Relaxed structures: Fm-3m HfO2(110) on R3m GeTe(11-20)

3 cells of HfO2(110) on 2 of GeTe(11-20), with [1-1-2] along [2-201]; the film is strained by +0.6% and −4.3% in the plane and +2.6% along its normal. The learned potential PET-MAD placed the film on the substrate, for up to three pairs of terminations. DFT then relaxed up to 6 Å on each side of the interface, with the rest of the substrate held and the rest of the film rigid, and the same atoms of each slab alone.

The interface (22 Ge, 33 Hf, 66 O and 22 Te atoms), relaxed in r2SCAN+rVV10:
143
Lattice="0.281 6.0019 0 -8.639 0 0 0 0 56" pbc="T T F"
Te -4.534 2.761 6.79
Te -0.215 2.761 6.79
Ge -4.619 0.068 7.06
Ge -0.3 0.068 7.06
Ge -6.559 2.937 8.671
Ge -2.24 2.937 8.671
Te -6.555 5.783 8.864
Te -2.236 5.783 8.864
Ge -4.406 0.078 11.136
Ge -0.087 0.078 11.136
Te -4.497 2.795 11.057
Te -0.178 2.795 11.057
Ge -6.358 2.988 13.121
Ge -2.038 2.988 13.121
Te -6.506 5.795 13.121
Te -2.186 5.795 13.121
Te -4.487 2.794 15.209
Te -0.167 2.794 15.209
Ge -4.057 5.989 15.209
Ge 0.262 5.989 15.209
Ge -6.358 2.988 17.297
Ge -2.038 2.988 17.297
Te -6.506 5.795 17.297
Te -2.186 5.795 17.297
Te -4.487 2.794 19.386
Te -0.167 2.794 19.386
Ge -4.057 5.989 19.386
Ge 0.262 5.989 19.386
Ge -6.358 2.988 21.474
Ge -2.038 2.988 21.474
Te -6.506 5.795 21.474
Te -2.186 5.795 21.474
Te -4.457 2.756 23.61
Te -0.195 2.829 23.586
Ge -3.962 5.96 23.597
Ge 0.121 5.965 23.622
Ge -6.428 2.641 25.602
Ge -2.133 3.137 25.586
Te -6.478 5.741 25.558
Te -2.183 5.861 25.743
Te -0.137 3.046 27.719
Ge -8.103 5.762 27.712
Te -4.695 2.525 27.849
Ge -6.003 4.558 28.848
O -4.774 5.574 29.835
Hf -5.834 1.469 30.538
O -6.417 3.616 30.498
O -0.697 5.475 30.481
O -7.93 1.54 30.613
O -2.197 3.432 30.578
Hf -0.175 3.395 30.627
O -3.735 1.381 30.709
Hf -2.808 5.399 30.689
O -6.599 0.224 32.147
Hf -0.132 0.394 32.148
O -3.788 4.404 32.235
Hf -2.998 2.393 32.269
O -2.355 0.241 32.428
O -5.289 2.287 32.4
O -0.916 2.318 32.383
O -8.018 4.281 32.397
Hf -5.852 4.305 32.491
O -7.957 1.422 34.115
Hf -5.896 1.385 34.248
O -3.694 1.507 34.203
Hf -0.101 3.403 34.216
O -2.197 3.475 34.179
O -4.963 5.419 34.223
Hf -2.787 5.451 34.249
O -6.504 3.491 34.259
O -0.606 5.492 34.254
O -2.374 0.347 36.049
O -6.687 0.406 36.049
Hf -0.211 0.377 36.05
O -5.16 2.348 36.049
Hf -2.997 2.377 36.05
O -0.834 2.406 36.049
O -7.946 4.348 36.049
Hf -5.783 4.378 36.05
O -3.62 4.407 36.049
O -8.086 1.347 37.876
Hf -5.924 1.377 37.877
O -3.76 1.406 37.876
O -2.233 3.348 37.876
O -6.546 3.407 37.876
Hf -0.071 3.378 37.877
O -5.019 5.349 37.876
Hf -2.857 5.378 37.877
O -0.693 5.407 37.876
O -2.374 0.347 39.704
O -6.687 0.406 39.704
Hf -0.211 0.377 39.705
O -5.16 2.348 39.704
Hf -2.997 2.377 39.705
O -0.834 2.406 39.704
O -7.946 4.348 39.704
Hf -5.783 4.378 39.705
O -3.62 4.407 39.704
O -8.086 1.347 41.531
Hf -5.924 1.377 41.532
O -3.76 1.406 41.532
O -2.233 3.348 41.531
O -6.546 3.407 41.532
Hf -0.071 3.378 41.532
O -5.019 5.349 41.531
Hf -2.857 5.378 41.532
O -0.693 5.407 41.532
O -2.374 0.347 43.359
O -6.687 0.406 43.359
Hf -0.211 0.377 43.36
O -5.16 2.348 43.359
Hf -2.997 2.377 43.36
O -0.834 2.406 43.359
O -7.946 4.348 43.359
Hf -5.783 4.378 43.36
O -3.62 4.407 43.359
Hf -5.93 1.398 45.055
O -7.966 1.51 45.126
Hf -0.077 3.399 45.055
O -2.114 3.511 45.126
Hf -2.863 5.399 45.055
O -4.899 5.512 45.126
O -3.655 1.543 45.285
O -6.441 3.543 45.285
O -0.588 5.544 45.285
O -5.585 1.806 47.092
O -8.37 3.806 47.092
O -2.518 5.807 47.092
O -1.295 1.817 47.201
O -4.081 3.818 47.201
O -6.867 5.819 47.201
Hf -3.366 1.899 47.427
Hf -6.152 3.9 47.427
Hf -0.299 5.9 47.427
Hf -6.332 0.868 48.728
Hf -0.479 2.869 48.728
Hf -3.265 4.87 48.728
O -4.169 0.892 49.011
O -6.955 2.893 49.011
O -1.102 4.893 49.011
O -8.411 0.936 49.11
O -2.558 2.937 49.11
O -5.344 4.938 49.11

The strained slab of Fm-3m HfO2(110) alone (33 Hf and 66 O atoms), relaxed in r2SCAN+rVV10:
99
Lattice="0.281 6.0019 0 -8.639 0 0 0 0 32" pbc="T T F"
O -8.327 1.08 6.616
O -2.474 3.081 6.617
O -5.26 5.081 6.616
O -4.079 1.038 6.703
O -6.865 3.039 6.703
O -1.012 5.039 6.703
Hf -6.243 1.015 6.985
Hf -0.39 3.015 6.985
Hf -3.176 5.016 6.985
Hf -0.488 0.051 8.288
Hf -3.274 2.052 8.288
Hf -6.06 4.052 8.288
O -1.196 1.978 8.524
O -3.982 3.979 8.524
O -6.768 5.98 8.524
O -5.485 1.964 8.611
O -8.271 3.965 8.611
O -2.418 5.965 8.611
O -3.572 1.682 10.429
O -6.358 3.683 10.429
O -0.505 5.684 10.429
Hf -5.847 1.528 10.634
O -7.884 1.645 10.575
Hf 0.006 3.528 10.634
O -2.031 3.646 10.575
Hf -2.78 5.529 10.634
O -4.817 5.646 10.575
O -6.609 0.534 12.344
O -2.296 0.475 12.344
Hf -0.133 0.505 12.345
O -5.082 2.476 12.344
Hf -2.919 2.506 12.345
O -0.756 2.534 12.344
O -7.868 4.476 12.344
Hf -5.705 4.506 12.345
O -3.542 4.535 12.344
O -8.008 1.476 14.171
Hf -5.846 1.505 14.172
O -3.682 1.534 14.172
O -6.468 3.535 14.172
O -2.155 3.476 14.171
Hf 0.007 3.506 14.172
O -4.941 5.477 14.171
Hf -2.779 5.506 14.172
O -0.615 5.535 14.172
O -6.609 0.534 15.999
O -2.296 0.475 15.999
Hf -0.133 0.505 16
O -5.082 2.476 15.999
Hf -2.919 2.506 16
O -0.756 2.534 15.999
O -7.868 4.476 15.999
Hf -5.705 4.506 16
O -3.542 4.535 15.999
O -8.008 1.476 17.827
Hf -5.846 1.505 17.828
O -3.682 1.534 17.827
O -6.468 3.535 17.827
O -2.155 3.476 17.827
Hf 0.007 3.506 17.828
O -4.941 5.477 17.827
Hf -2.779 5.506 17.828
O -0.615 5.535 17.827
O -6.609 0.534 19.654
O -2.296 0.475 19.654
Hf -0.133 0.505 19.655
O -5.082 2.476 19.654
Hf -2.919 2.506 19.655
O -0.756 2.534 19.654
O -7.868 4.476 19.654
Hf -5.705 4.506 19.655
O -3.542 4.535 19.654
Hf -5.852 1.526 21.35
O -7.889 1.639 21.421
Hf 0.001 3.527 21.35
O -2.036 3.639 21.421
Hf -2.785 5.527 21.35
O -4.822 5.64 21.421
O -3.577 1.671 21.581
O -6.363 3.671 21.581
O -0.51 5.672 21.581
O -5.507 1.933 23.387
O -8.293 3.934 23.387
O -2.44 5.935 23.387
O -1.217 1.945 23.497
O -4.003 3.946 23.497
O -6.789 5.947 23.497
Hf -0.502 0.026 23.722
Hf -3.288 2.027 23.722
Hf -6.074 4.028 23.722
Hf -6.254 0.996 25.023
Hf -0.401 2.997 25.023
Hf -3.187 4.997 25.023
O -4.091 1.02 25.306
O -6.877 3.021 25.306
O -1.024 5.021 25.306
O -8.333 1.064 25.405
O -2.48 3.065 25.405
O -5.266 5.066 25.405
